Relaxed point defects in LuCaPd2 (P4/mmm)

Each is one defect in a periodic cell, named by the atoms that it adds and removes. Nearby atoms may have rearranged, and its site needn't be the most stable one. Unless it was free, the lattice is the bulk crystal's, which may come from another functional.

One interstitial H atom (Ca6HLu6Pd12), relaxed in r2SCAN with the lattice free:
25
Lattice="-3.459 -3.4444 0 0 3.4444 -21.0296 0.0001 0 -42.0593" pbc="T T T"
Ca -3.447 -0.001 -56.177
Ca -3.44 -0.001 -52.518
Lu -0.01 -0.001 -42.06
Pd -1.739 -1.719 -40.404
Lu -0.007 -0.001 -38.671
Pd -1.739 -1.715 -37.166
Pd -1.739 -1.589 -33.323
Pd -1.739 1.588 -33.323
Pd -1.739 -1.689 -29.714
Pd -1.739 1.688 -29.714
Ca -0.001 -0.001 -27.946
Pd -1.74 -1.72 -25.926
Lu -0.009 -0.001 -24.419
Pd -1.74 -1.722 -22.686
Lu -0.01 -0.001 -21.03
Pd -1.74 -1.726 -19.375
Lu -0.013 -0.001 -17.642
Pd -1.74 -1.73 -16.137
Ca -0.032 -0.001 -14.117
H -1.74 -0.001 -12.309
Ca -0.039 -0.001 -10.458
Ca -0.02 -0.001 -6.917
Pd -1.74 -1.726 -4.897
Lu -0.011 -0.001 -3.389
Pd -1.74 -1.723 -1.656
